Relaxed structures from a DFT study of Si on Hf's site paired with one Hf vacancy in HfSi2 (Cmcm)

They can include metastable forms and reference structures, such as a clean host or a free molecule. Learned potentials proposed many of the starting structures, and made any amorphous part.

A periodic cell (Hf34Si73), relaxed in r2SCAN:
107
Lattice="10.9682 0 0 -5.4841 7.2948 10.9243 5.4841 -7.2948 10.9243" pbc="T T T"
Si 1.705 -0.891 2.656
Si 9.268 -0.899 2.664
Si 5.488 -0.764 2.739
Hf 0 1.515 2.741
Hf 3.66 1.532 2.72
Hf 7.312 1.524 2.719
Hf 3.641 -1.548 4.542
Si 1.84 0.702 4.521
Si 9.129 0.698 4.522
Hf 10.976 -1.55 4.586
Hf 7.321 -1.528 4.557
Si 5.485 0.773 4.558
Si 7.312 -3.651 6.379
Si 10.965 -3.652 6.388
Si 3.663 -3.646 6.385
Si 1.837 -0.767 6.393
Si 5.482 -0.785 6.376
Si 9.133 -0.768 6.391
Hf -0.002 1.527 6.362
Hf 3.65 1.531 6.37
Hf 7.317 1.536 6.379
Si -1.829 3.643 6.372
Si 1.823 3.644 6.361
Si 5.483 3.639 6.363
Si 5.482 -3.653 8.208
Si 9.139 -3.647 8.204
Si 12.8 -3.639 8.204
Hf 3.662 -1.532 8.207
Hf 7.309 -1.534 8.218
Hf 10.962 -1.533 8.203
Si 1.83 0.801 8.209
Si 5.483 0.782 8.2
Si 9.132 0.787 8.208
Si 0.001 3.655 8.19
Si 3.639 3.654 8.162
Si 7.304 3.664 8.174
Hf 5.485 -5.774 10.009
Hf 9.144 -5.759 10.031
Hf 12.795 -5.756 10.023
Si 3.659 -3.657 10.025
Si 7.312 -3.658 10.031
Si 10.967 -3.656 10.018
Si 1.828 -0.761 10.015
Si 5.475 -0.738 10.033
Si 9.143 -0.718 10.044
Hf -0.019 1.543 10.034
Hf 3.677 1.572 10.043
Hf 7.297 1.604 10.047
Si -1.818 3.669 10.014
Si 1.812 3.655 10.008
Si 5.441 3.751 10.007
Si 0.009 6.538 10.005
Si -3.769 6.447 10.061
Si 3.787 6.381 10.083
Si 7.166 3.987 11.685
Si 7.282 -6.601 11.838
Si 14.659 -6.629 11.831
Si 10.974 -6.508 11.834
Si 5.477 -3.66 11.841
Si 9.147 -3.644 11.842
Si 12.796 -3.642 11.832
Hf 3.645 -1.552 11.844
Hf 7.307 -1.559 11.823
Hf 10.978 -1.546 11.846
Si 1.832 0.772 11.839
Si -0.002 3.659 11.837
Si 3.664 3.724 11.829
Hf -1.812 5.792 11.827
Hf 1.823 5.768 11.827
Si 5.554 0.768 11.902
Si 9.042 0.808 11.921
Si 7.212 2.156 13.198
Si -1.791 3.647 13.642
Si 5.417 3.848 13.563
Si 3.65 -3.673 13.651
Si 7.311 -3.667 13.653
Si 10.976 -3.671 13.658
Si 1.831 -0.774 13.659
Si 5.493 -0.762 13.675
Si 9.122 -0.744 13.67
Hf 0.024 1.538 13.67
Hf 3.649 1.567 13.654
Si 1.821 3.656 13.654
Si 5.616 0.85 15.397
Si 9.014 0.869 15.392
Si 5.479 -3.661 15.46
Si 9.139 -3.652 15.464
Si 12.799 -3.655 15.47
Hf 3.646 -1.554 15.467
Hf 7.309 -1.545 15.485
Hf 10.979 -1.548 15.469
Si 1.837 0.769 15.478
Si 0.008 3.648 15.484
Si 3.654 3.646 15.496
Si 7.306 3.592 15.482
Si 9.145 -0.696 17.249
Si 1.839 -0.765 17.292
Si 5.471 -0.714 17.265
Hf -0.004 1.525 17.303
Hf 3.662 1.532 17.29
Hf 7.319 1.547 17.328
Hf 3.657 -1.521 19.116
Hf 7.317 -1.522 19.1
Hf 10.961 -1.531 19.07
Si 1.842 0.74 19.136
Si 5.479 0.781 19.118
Si 9.134 0.696 19.16

A periodic cell (Hf34Si73), relaxed in r2SCAN:
107
Lattice="10.9682 0 0 -5.4841 7.2948 10.9243 5.4841 -7.2948 10.9243" pbc="T T T"
Si 9.128 -0.786 2.73
Si 1.815 -0.732 2.704
Si 5.501 -0.698 2.693
Hf -0.018 1.493 2.737
Hf 7.304 1.53 2.724
Hf 3.669 1.51 2.766
Hf 3.66 -1.528 4.538
Hf 7.311 -1.535 4.554
Hf 10.96 -1.537 4.551
Si 1.811 0.735 4.581
Si 5.506 0.765 4.574
Si 9.123 0.767 4.553
Si 7.316 -3.657 6.357
Si 10.969 -3.651 6.353
Si 3.661 -3.649 6.374
Si 1.816 -0.83 6.388
Si 5.487 -0.788 6.384
Si 9.134 -0.76 6.392
Hf -0.037 1.519 6.399
Hf 3.659 1.533 6.375
Hf 7.334 1.52 6.42
Si -1.843 3.65 6.403
Si 1.818 3.636 6.392
Si 5.505 3.641 6.395
Si 9.162 -3.751 8.193
Si 5.482 -3.647 8.196
Si 12.8 -3.644 8.187
Hf 7.319 -1.586 8.202
Hf 10.949 -1.577 8.209
Hf 3.655 -1.534 8.202
Si 5.469 0.726 8.216
Si 1.821 0.756 8.178
Si -0.011 3.659 8.196
Si 3.653 3.662 8.189
Si 7.32 3.657 8.211
Si 9.148 0.536 8.354
Hf 5.488 -5.762 10.016
Hf 12.805 -5.767 9.999
Si 7.423 -3.806 9.957
Si 3.653 -3.652 10.002
Si 10.952 -3.724 9.997
Si 1.789 -0.764 10.011
Hf 0.023 1.562 10.011
Hf 3.629 1.551 10.009
Hf 7.3 1.551 10.007
Si 5.482 3.642 10.015
Si -1.825 3.664 10.014
Si 1.819 3.65 10.005
Si 3.654 6.507 10.003
Si -3.624 6.607 9.999
Si -0.033 6.625 10.006
Si 5.563 -0.795 10.073
Si 8.431 -1.367 10.632
Si 10.835 -6.378 11.745
Si 9.17 -3.784 11.744
Si 9.147 0.666 11.735
Si 14.614 -6.543 11.829
Si 7.425 -6.446 11.778
Si 5.443 -3.692 11.834
Si 12.795 -3.653 11.819
Hf 10.962 -1.57 11.82
Hf 3.636 -1.539 11.822
Si 1.824 0.769 11.836
Si 5.481 0.811 11.811
Si -0.001 3.672 11.823
Si 3.642 3.676 11.826
Si 7.318 3.674 11.822
Hf -1.825 5.785 11.839
Hf 1.827 5.77 11.814
Hf 5.478 5.764 11.818
Si 7.106 -1.998 12.495
Si 3.651 -3.655 13.648
Si 1.815 -0.78 13.647
Si 5.464 -0.697 13.629
Si 9.111 -0.737 13.622
Hf -0.003 1.553 13.632
Hf 3.638 1.564 13.646
Hf 7.332 1.577 13.647
Si -1.821 3.668 13.632
Si 1.816 3.656 13.645
Si 5.482 3.658 13.639
Si 10.968 -3.645 13.655
Si 7.321 -3.848 13.843
Hf 7.297 -1.563 15.434
Si 5.447 -3.669 15.507
Si 9.174 -3.654 15.506
Si 12.794 -3.652 15.485
Hf 3.657 -1.534 15.48
Hf 10.965 -1.539 15.472
Si 1.812 0.765 15.46
Si 5.503 0.796 15.461
Si 9.146 0.773 15.47
Si 0 3.653 15.471
Si 3.655 3.659 15.464
Si 7.316 3.657 15.46
Si 9.137 -0.776 17.283
Si 1.815 -0.705 17.326
Si 5.496 -0.697 17.315
Hf 0.009 1.53 17.302
Hf 3.655 1.533 17.251
Hf 7.314 1.536 17.295
Hf 3.657 -1.509 19.102
Hf 7.311 -1.531 19.111
Hf 10.963 -1.537 19.122
Si 9.145 0.76 19.109
Si 1.967 0.918 19.194
Si 5.362 0.902 19.176

A periodic cell (Hf34Si73), relaxed in r2SCAN:
107
Lattice="10.9682 0 0 -5.4841 7.2948 10.9243 5.4841 -7.2948 10.9243" pbc="T T T"
Si 1.83 -0.758 2.733
Si 9.135 -0.768 2.742
Si 5.488 -0.746 2.74
Hf -0.004 1.53 2.744
Hf 3.663 1.561 2.732
Hf 7.305 1.556 2.735
Hf 10.977 -1.563 4.547
Hf 3.652 -1.546 4.552
Hf 7.305 -1.535 4.561
Si 1.831 0.781 4.561
Si 5.484 0.788 4.572
Si 9.136 0.778 4.565
Si 7.311 -3.657 6.377
Si 10.965 -3.662 6.375
Si 3.658 -3.649 6.383
Si 1.835 -0.774 6.376
Si 5.481 -0.783 6.389
Si 9.135 -0.78 6.373
Hf -0.002 1.523 6.401
Hf 3.65 1.528 6.393
Hf 7.32 1.528 6.401
Si -1.829 3.642 6.377
Si 1.826 3.638 6.369
Si 5.483 3.631 6.385
Si 9.143 -3.651 8.18
Si 5.481 -3.648 8.196
Si 12.794 -3.638 8.181
Hf 3.654 -1.529 8.211
Hf 7.314 -1.535 8.219
Hf 10.97 -1.547 8.162
Si 1.843 0.705 8.25
Si 5.486 0.773 8.216
Si 0.011 3.641 8.199
Si 3.643 3.643 8.198
Si 7.319 3.651 8.2
Si 9.133 0.684 8.251
Hf 5.48 -5.76 10.01
Hf 9.147 -5.729 10.021
Hf 12.788 -5.723 10.016
Si 7.306 -3.655 10.03
Si 3.66 -3.648 10.026
Si 5.476 -0.729 10.05
Hf -0.005 1.519 10.026
Si 1.833 3.642 10.019
Si 5.466 3.643 10.004
Si -1.8 3.656 10.001
Si 0.011 6.548 10.005
Si 3.647 6.532 10.01
Si -3.656 6.557 10.002
Si 10.962 -3.558 10.063
Si 1.7 -0.906 10.09
Si 9.284 -0.923 10.1
Hf 3.672 1.53 10.058
Hf 7.323 1.555 10.061
Si 7.323 3.795 11.712
Si 7.314 -6.495 11.838
Si 10.974 -6.493 11.834
Si 14.613 -6.507 11.837
Si 5.473 -3.651 11.842
Si 9.189 -3.571 11.842
Si 12.749 -3.567 11.839
Hf 3.642 -1.55 11.847
Hf 7.302 -1.573 11.821
Si 1.793 0.656 11.841
Si 0.012 3.65 11.833
Si 3.649 3.656 11.843
Hf -1.807 5.798 11.823
Hf 1.825 5.77 11.832
Hf 5.473 5.775 11.835
Si 9.156 0.624 11.866
Si 5.563 0.799 11.922
Si 7.49 1.952 13.19
Si 10.971 -3.572 13.622
Si 1.678 -0.93 13.578
Si 9.251 -0.922 13.62
Si -1.771 3.69 13.639
Si 3.649 -3.663 13.656
Si 7.303 -3.661 13.657
Si 5.491 -0.754 13.675
Hf 0.013 1.524 13.67
Hf 3.632 1.529 13.653
Si 1.828 3.645 13.658
Si 5.477 3.601 13.651
Si 8.973 0.759 15.336
Si 1.83 0.674 15.436
Si 5.613 0.865 15.382
Si 5.476 -3.652 15.475
Si 9.145 -3.655 15.492
Si 12.793 -3.654 15.499
Hf 10.974 -1.564 15.514
Hf 3.633 -1.545 15.464
Hf 7.312 -1.546 15.485
Si 0.005 3.636 15.472
Si 3.642 3.64 15.47
Si 7.32 3.584 15.456
Si 1.831 -0.772 17.312
Si 5.467 -0.708 17.254
Si 9.143 -0.706 17.269
Hf -0.013 1.521 17.264
Hf 3.651 1.526 17.274
Hf 7.317 1.541 17.315
Hf 3.667 -1.531 19.116
Hf 7.308 -1.532 19.097
Hf 10.961 -1.539 19.118
Si 1.828 0.811 19.105
Si 5.477 0.792 19.11
Si 9.139 0.78 19.118

A periodic cell (Hf34Si73), relaxed in r2SCAN:
107
Lattice="10.9682 0 0 -5.4841 7.2948 10.9243 5.4841 -7.2948 10.9243" pbc="T T T"
Si 1.829 -0.794 2.722
Si 5.486 -0.789 2.717
Si 9.139 -0.789 2.717
Hf 0.002 1.522 2.725
Hf 3.655 1.522 2.725
Hf 7.313 1.524 2.72
Hf 7.313 -1.537 4.545
Si 1.829 0.758 4.547
Si 5.49 0.757 4.548
Si 9.135 0.757 4.548
Hf 3.666 -1.534 4.564
Hf 10.96 -1.533 4.564
Si 3.653 -3.703 6.401
Si 7.313 -3.652 6.374
Si 10.973 -3.703 6.402
Si 1.829 -0.772 6.389
Si 5.493 -0.791 6.379
Si 9.132 -0.791 6.379
Hf 0.002 1.525 6.369
Hf 3.656 1.525 6.369
Hf 7.313 1.531 6.377
Si -1.825 3.633 6.365
Si 1.829 3.639 6.361
Si 5.483 3.633 6.365
Si 12.797 -3.721 8.156
Si 5.502 -3.643 8.197
Si 9.123 -3.643 8.197
Hf 3.663 -1.556 8.199
Hf 10.963 -1.556 8.198
Hf 7.313 -1.531 8.227
Si 1.829 0.781 8.208
Si 5.478 0.757 8.193
Si 9.148 0.757 8.193
Si -0.001 3.65 8.187
Si 3.658 3.65 8.187
Si 7.313 3.668 8.191
Hf 5.477 -5.771 9.99
Hf 9.148 -5.771 9.99
Hf 12.797 -5.752 10.022
Si 7.313 -3.656 10.021
Si 3.655 -3.649 10.023
Si 10.971 -3.649 10.023
Si 1.829 -0.795 10.012
Hf -0.01 1.527 10.026
Hf 3.667 1.527 10.026
Hf 7.313 1.551 9.978
Si 1.829 3.647 9.989
Si -1.821 3.651 9.989
Si 5.479 3.651 9.989
Si -3.655 6.503 9.995
Si -0.012 6.587 9.958
Si 3.67 6.586 9.958
Si 5.473 -0.708 10.06
Si 9.153 -0.709 10.059
Si 7.313 -6.53 11.817
Si 10.963 -6.535 11.825
Si 14.631 -6.535 11.825
Si 5.481 -3.655 11.832
Si 9.145 -3.655 11.832
Si 12.797 -3.645 11.832
Hf 3.653 -1.554 11.843
Hf 10.972 -1.554 11.843
Hf 7.313 -1.546 11.838
Si 1.829 0.75 11.83
Si 0.008 3.647 11.825
Si 3.65 3.647 11.825
Hf -1.826 5.741 11.822
Hf 5.484 5.741 11.822
Hf 1.829 5.767 11.794
Si 5.635 0.865 11.934
Si 8.991 0.865 11.934
Si 7.313 3.565 11.863
Hf 0.022 1.523 13.646
Hf 3.635 1.523 13.646
Si 1.829 3.649 13.644
Si 3.652 -3.668 13.655
Si 7.313 -3.664 13.66
Si 10.973 -3.668 13.655
Si 1.829 -0.801 13.651
Si 5.483 -0.728 13.662
Si 9.142 -0.728 13.663
Si -1.784 3.661 13.651
Si 5.441 3.661 13.652
Si 7.312 2.024 14.117
Si 5.479 -3.657 15.472
Si 9.147 -3.657 15.472
Si 12.797 -3.65 15.473
Hf 3.644 -1.562 15.474
Hf 7.313 -1.572 15.475
Hf 10.981 -1.562 15.474
Si 1.829 0.736 15.47
Si 5.65 0.815 15.451
Si 8.975 0.816 15.451
Si 0.007 3.647 15.476
Si 3.65 3.647 15.477
Si 7.313 3.739 15.696
Si 1.829 -0.799 17.289
Si 5.516 -0.67 17.274
Si 9.109 -0.67 17.274
Hf -0.01 1.527 17.272
Hf 3.667 1.527 17.272
Si 5.614 0.897 19.02
Si 9.011 0.895 19.02
Hf 3.658 -1.537 19.091
Hf 7.312 -1.528 19.104
Hf 10.967 -1.537 19.091
Si 1.829 0.763 19.096

A periodic cell (Hf34Si73), relaxed in r2SCAN:
107
Lattice="10.9682 0 0 -5.4841 7.2948 10.9243 5.4841 -7.2948 10.9243" pbc="T T T"
Si 5.354 -0.869 2.637
Si 9.272 -0.869 2.637
Si 1.829 -0.9 2.669
Hf -0.004 1.542 2.717
Hf 3.66 1.542 2.716
Hf 7.312 1.543 2.675
Hf 7.312 -1.486 4.521
Si 5.506 0.735 4.498
Si 9.119 0.735 4.498
Si 1.828 0.752 4.502
Hf 3.676 -1.475 4.59
Hf 10.948 -1.474 4.59
Si 7.312 -3.606 6.337
Hf -0.003 1.555 6.336
Hf 3.66 1.555 6.336
Hf 7.312 1.551 6.342
Si -1.828 3.654 6.333
Si 1.828 3.662 6.331
Si 5.485 3.654 6.333
Si 3.683 -3.605 6.399
Si 10.941 -3.604 6.399
Si 1.828 -0.706 6.386
Si 5.498 -0.744 6.369
Si 9.126 -0.745 6.369
Si 7.313 3.655 8.138
Si 5.496 -3.609 8.206
Si 9.129 -3.609 8.206
Si 12.796 -3.615 8.223
Hf 3.663 -1.5 8.194
Hf 7.312 -1.505 8.202
Hf 10.962 -1.5 8.194
Si 1.828 0.847 8.184
Si 5.479 0.812 8.176
Si 9.146 0.812 8.176
Si 0.006 3.677 8.159
Si 3.65 3.677 8.159
Si -1.754 3.654 9.945
Si 5.41 3.653 9.942
Hf 5.473 -5.715 9.99
Hf 9.152 -5.715 9.99
Hf 12.796 -5.747 10.014
Si 3.648 -3.634 10.004
Si 7.312 -3.631 10.018
Si 10.977 -3.634 10.004
Si 1.828 -0.727 9.994
Si 5.477 -0.715 10.013
Si 9.148 -0.716 10.013
Hf 0.002 1.576 10
Hf 3.655 1.576 10
Hf 7.313 1.587 9.997
Si 1.828 3.684 9.979
Si -0.12 6.439 10.061
Si 3.778 6.439 10.062
Hf 7.31 4.772 11.424
Si 7.312 -6.631 11.849
Si 10.932 -6.586 11.812
Si 14.661 -6.586 11.812
Si 5.475 -3.624 11.826
Si 9.15 -3.624 11.826
Si 12.797 -3.626 11.816
Hf 3.636 -1.531 11.82
Hf 7.312 -1.535 11.802
Hf 10.989 -1.53 11.82
Si 1.829 0.813 11.82
Si -0.026 3.751 11.814
Si 3.685 3.751 11.814
Hf 1.829 5.795 11.797
Si 5.509 0.804 11.862
Si 9.116 0.803 11.862
Si 7.316 2.468 12.504
Si -1.805 3.887 13.499
Si 5.464 3.885 13.501
Si 3.641 -3.658 13.622
Si 7.312 -3.659 13.621
Si 10.984 -3.658 13.622
Si 5.485 -0.767 13.616
Si 9.14 -0.766 13.617
Si 1.829 -0.729 13.638
Hf 0.026 1.604 13.626
Hf 3.632 1.604 13.626
Si 1.829 3.694 13.616
Si 7.31 1.881 14.639
Si 5.476 -3.644 15.434
Si 9.149 -3.644 15.434
Si 12.796 -3.646 15.437
Hf 3.643 -1.538 15.444
Hf 10.982 -1.538 15.444
Si 5.438 0.747 15.439
Si 9.186 0.749 15.438
Hf 7.312 -1.558 15.457
Si 1.829 0.819 15.452
Si 0.001 3.689 15.457
Si 3.656 3.69 15.456
Si 7.312 3.896 15.705
Si 5.494 -0.767 17.277
Si 9.131 -0.766 17.276
Si 1.828 -0.716 17.27
Hf -0.023 1.578 17.272
Hf 3.68 1.579 17.272
Hf 7.312 1.571 17.326
Si 1.828 0.929 19.032
Hf 3.633 -1.512 19.081
Hf 7.313 -1.503 19.11
Hf 10.992 -1.511 19.08
Si 5.487 0.729 19.136
Si 9.138 0.729 19.136
Si 1.829 -0.505 20.812

A periodic cell (Hf34Si73), relaxed in r2SCAN:
107
Lattice="10.9682 0 0 -5.4841 7.2948 10.9243 5.4841 -7.2948 10.9243" pbc="T T T"
Si 5.512 -0.702 2.734
Si 9.135 -0.557 2.726
Hf 0 1.557 2.73
Hf 3.661 1.555 2.729
Hf 7.31 1.569 2.727
Si 1.665 -0.914 2.753
Si 1.803 0.695 4.535
Hf 7.329 -1.506 4.556
Hf 3.719 -1.421 4.592
Si 5.508 0.831 4.561
Si 9.144 0.797 4.605
Si 12.564 -3.122 4.701
Si 1.72 -0.829 6.316
Si 9.269 -0.845 6.299
Si 3.676 -3.579 6.377
Si 7.314 -3.627 6.393
Si 10.925 -3.543 6.387
Si 5.52 -0.726 6.385
Hf 0.001 1.549 6.384
Hf 3.657 1.552 6.354
Hf 7.3 1.575 6.385
Si -1.838 3.667 6.377
Si 1.818 3.656 6.355
Si 5.476 3.657 6.372
Si 3.619 3.674 8.138
Si 5.471 -3.621 8.204
Si 9.117 -3.63 8.24
Si 12.778 -3.606 8.214
Hf 3.641 -1.492 8.181
Hf 7.338 -1.508 8.195
Hf 10.949 -1.509 8.231
Si 9.109 0.749 8.174
Si 1.825 0.761 8.166
Si 5.488 0.801 8.211
Si -0.026 3.67 8.176
Si 7.294 3.682 8.174
Hf 5.497 -5.748 10.002
Hf 9.141 -5.747 10.04
Hf 12.785 -5.721 9.999
Si 3.653 -3.632 10.003
Si 7.311 -3.643 10.027
Si 10.961 -3.637 10.018
Si 5.48 -0.862 9.96
Si 1.818 -0.744 10.011
Si 9.13 -0.693 10.048
Hf -0.024 1.548 10.002
Hf 3.624 1.555 9.975
Si -1.824 3.679 10.02
Si 1.802 3.668 9.982
Si 5.423 3.786 9.994
Si 0.01 6.56 10.011
Hf 7.263 1.623 10.061
Si 3.774 6.433 10.079
Si -3.763 6.454 10.074
Si 7.119 4.097 11.638
Si 3.57 3.624 11.722
Si 10.986 -6.472 11.828
Si 14.63 -6.508 11.769
Si 5.473 -3.643 11.848
Si 9.139 -3.63 11.845
Si 12.78 -3.622 11.832
Hf 3.627 -1.546 11.839
Hf 7.298 -1.543 11.819
Hf 10.971 -1.529 11.834
Si 5.412 0.581 11.778
Si 1.81 0.797 11.825
Si -0.013 3.666 11.811
Hf -1.79 5.822 11.834
Hf 1.835 5.785 11.827
Si 7.29 -6.623 11.859
Si 9.044 0.837 11.9
Si 6.297 2.35 12.886
Si 9.122 -0.767 13.627
Hf 3.659 1.563 13.619
Si 7.312 -3.654 13.654
Si 3.638 -3.649 13.657
Si 10.962 -3.642 13.652
Si 5.482 -0.808 13.688
Si 1.822 -0.73 13.655
Hf 0.009 1.568 13.657
Si 1.832 3.67 13.653
Si -1.667 3.807 13.688
Hf 5.104 4.622 13.652
Si 7.733 2.219 14.577
Si 5.556 0.823 15.411
Si 5.471 -3.639 15.463
Si 9.143 -3.633 15.464
Si 12.789 -3.619 15.476
Hf 7.307 -1.551 15.486
Hf 3.636 -1.541 15.475
Hf 10.98 -1.543 15.47
Si 9.19 0.669 15.485
Si 1.842 0.811 15.48
Si 3.592 3.612 15.55
Si -0.004 3.691 15.502
Si 9.117 -0.785 17.309
Si 1.83 -0.737 17.291
Si 5.474 -0.721 17.274
Hf 0 1.555 17.316
Hf 3.663 1.559 17.31
Hf 7.325 1.628 17.268
Hf 3.651 -1.498 19.122
Hf 7.296 -1.505 19.11
Hf 10.958 -1.503 19.078
Si 9.123 0.736 19.145
Si 1.846 0.756 19.142
Si 5.488 0.806 19.106

A periodic cell (Hf34Si73), relaxed in r2SCAN:
107
Lattice="10.9682 0 0 -5.4841 7.2948 10.9243 5.4841 -7.2948 10.9243" pbc="T T T"
Si 1.831 -0.786 2.726
Si 5.489 -0.791 2.729
Si 9.131 -0.784 2.734
Hf -0.002 1.529 2.734
Hf 3.661 1.526 2.74
Hf 7.308 1.522 2.74
Hf 10.97 -1.546 4.549
Hf 3.659 -1.574 4.56
Hf 7.305 -1.571 4.568
Si 5.487 0.745 4.561
Si 1.83 0.754 4.555
Si 9.136 0.754 4.561
Si 3.707 -3.735 6.382
Si 7.274 -3.733 6.385
Si 10.964 -3.658 6.38
Si 1.832 -0.79 6.385
Si 5.485 -0.808 6.38
Si 9.136 -0.8 6.38
Hf 0 1.523 6.379
Hf 3.661 1.522 6.378
Hf 7.31 1.524 6.389
Si -1.827 3.632 6.376
Si 1.83 3.627 6.369
Si 5.486 3.643 6.376
Si 5.488 -3.733 8.155
Si 9.145 -3.651 8.188
Si 12.793 -3.646 8.183
Hf 3.664 -1.569 8.192
Hf 7.308 -1.567 8.207
Hf 10.965 -1.544 8.203
Si 5.482 0.74 8.205
Si 9.142 0.748 8.206
Si 1.831 0.771 8.212
Si 3.651 3.649 8.183
Si 0.008 3.652 8.187
Si 7.314 3.66 8.183
Hf 5.483 -5.754 10.039
Hf 9.138 -5.768 10.006
Hf 12.804 -5.764 9.993
Si 3.66 -3.651 10.029
Si 7.312 -3.657 10.033
Si 10.97 -3.656 10.015
Si 1.831 -0.793 10.016
Si 5.471 -0.765 10.043
Si 9.149 -0.759 10.041
Hf -0.013 1.532 10.036
Hf 3.675 1.528 10.034
Hf 7.31 1.55 10.021
Si 1.833 3.645 9.999
Si -1.815 3.657 9.992
Si 5.468 3.661 9.99
Si 0.01 6.518 10.002
Si -3.642 6.612 9.959
Si 3.638 6.602 9.959
Si 7.311 3.774 11.723
Si 7.321 -6.523 11.84
Si 10.975 -6.517 11.826
Si 14.611 -6.528 11.836
Si 5.476 -3.65 11.846
Si 9.148 -3.658 11.841
Si 12.796 -3.654 11.833
Hf 7.315 -1.572 11.825
Si 1.836 0.747 11.831
Si 0.008 3.656 11.827
Si 3.648 3.651 11.832
Hf -1.82 5.785 11.815
Hf 1.836 5.762 11.82
Hf 5.468 5.795 11.802
Hf 3.633 -1.558 11.855
Hf 10.983 -1.553 11.867
Si 5.582 0.764 11.921
Si 9.037 0.77 11.901
Si 7.297 2.07 13.417
Hf 0.012 1.535 13.626
Si 1.823 3.647 13.648
Si -1.778 3.673 13.637
Si 5.428 3.687 13.645
Si 3.644 -3.665 13.668
Si 7.316 -3.664 13.668
Si 10.975 -3.663 13.672
Si 5.494 -0.802 13.669
Si 1.839 -0.716 13.702
Si 9.106 -0.731 13.686
Hf 3.637 1.525 13.67
Si 5.604 0.798 15.392
Si 9.147 -3.652 15.482
Si 5.479 -3.648 15.473
Si 12.795 -3.65 15.493
Hf 3.645 -1.558 15.49
Hf 7.313 -1.555 15.511
Hf 10.979 -1.545 15.466
Si 9.166 0.831 15.479
Si 0.005 3.543 15.532
Si 3.651 3.64 15.488
Si 7.31 3.631 15.501
Si 1.693 0.881 15.556
Si 1.795 -0.685 17.303
Si 5.47 -0.735 17.264
Si 9.195 -0.664 17.294
Hf 3.667 1.522 17.279
Hf 7.311 1.53 17.314
Si 1.698 0.921 19.026
Si 9.287 0.917 19.027
Hf 3.668 -1.539 19.096
Hf 7.307 -1.54 19.078
Hf 10.968 -1.527 19.125
Si 5.48 0.759 19.112

A periodic cell (Hf34Si73), relaxed in r2SCAN:
107
Lattice="10.9682 0 0 -5.4841 7.2948 10.9243 5.4841 -7.2948 10.9243" pbc="T T T"
Si 1.828 -0.79 2.731
Si 5.486 -0.786 2.736
Si 9.133 -0.81 2.738
Hf -0.004 1.517 2.736
Hf 3.657 1.52 2.737
Hf 7.311 1.516 2.738
Hf 3.654 -1.562 4.556
Hf 7.297 -1.567 4.559
Hf 10.974 -1.56 4.559
Si 9.138 0.741 4.562
Si 1.826 0.752 4.561
Si 5.485 0.752 4.564
Si 7.311 -3.654 6.39
Si 10.964 -3.654 6.382
Si 3.663 -3.644 6.394
Si 1.828 -0.79 6.389
Si 5.48 -0.792 6.39
Si 9.135 -0.805 6.381
Hf -0.003 1.53 6.379
Hf 3.658 1.529 6.377
Hf 7.311 1.53 6.384
Si -1.832 3.647 6.363
Si 1.827 3.641 6.359
Si 5.487 3.644 6.363
Si 5.479 -3.641 8.201
Si 9.137 -3.649 8.194
Si 12.798 -3.638 8.196
Hf 3.655 -1.531 8.215
Hf 7.307 -1.54 8.219
Hf 10.968 -1.537 8.216
Si 9.137 0.749 8.195
Si 1.834 0.775 8.204
Si 5.483 0.774 8.214
Si 3.647 3.645 8.19
Si 0.005 3.657 8.18
Si 7.314 3.656 8.188
Hf 5.48 -5.762 10.017
Hf 9.141 -5.762 10.019
Hf 12.795 -5.761 10.012
Si 7.309 -3.654 10.033
Si 3.653 -3.647 10.032
Si 10.968 -3.649 10.031
Hf -0.012 1.541 10.002
Hf 7.33 1.544 10.033
Si 1.832 3.646 10
Si 5.471 3.644 10.006
Si -1.806 3.663 9.99
Si -3.657 6.53 9.998
Si 0.007 6.513 9.997
Si 3.645 6.499 10.009
Si 1.837 -0.706 10.061
Si 5.476 -0.723 10.063
Si 9.131 -0.726 10.055
Hf 3.66 1.524 10.052
Si 7.316 3.762 11.735
Si 7.309 -6.529 11.835
Si 10.973 -6.535 11.831
Si 14.617 -6.546 11.835
Si 9.143 -3.655 11.849
Si 5.476 -3.65 11.842
Si 12.798 -3.649 11.842
Hf 7.308 -1.574 11.838
Hf 10.98 -1.556 11.838
Si 3.649 3.645 11.845
Hf 1.815 5.734 11.835
Hf -1.812 5.773 11.822
Hf 5.476 5.757 11.827
Hf 3.649 -1.552 11.865
Si 5.604 0.816 11.943
Si 9.222 0.797 11.929
Si 1.689 0.879 11.918
Si 0.011 3.576 11.862
Si 7.556 1.995 13.362
Si -1.702 3.663 13.645
Si 3.648 -3.674 13.66
Si 7.307 -3.677 13.66
Si 10.975 -3.671 13.661
Si 5.502 -0.765 13.669
Si 1.79 -0.701 13.659
Si 9.155 -0.739 13.673
Hf 3.631 1.529 13.661
Si 1.79 3.574 13.659
Si 5.497 3.589 13.653
Si 1.68 0.88 15.397
Si 5.625 0.86 15.373
Si 9.137 0.859 15.367
Si 0.003 3.557 15.446
Si 9.142 -3.653 15.47
Si 5.477 -3.647 15.477
Si 12.797 -3.65 15.477
Hf 7.307 -1.56 15.48
Hf 10.98 -1.554 15.484
Hf 3.647 -1.548 15.457
Si 3.648 3.643 15.472
Si 7.31 3.618 15.486
Si 5.471 -0.702 17.248
Si 9.139 -0.698 17.249
Si 1.834 -0.702 17.258
Hf -0.019 1.534 17.311
Hf 3.653 1.522 17.266
Hf 7.321 1.537 17.314
Hf 3.655 -1.528 19.099
Hf 7.311 -1.535 19.09
Hf 10.966 -1.536 19.1
Si 1.83 0.791 19.109
Si 5.477 0.778 19.109
Si 9.138 0.751 19.124
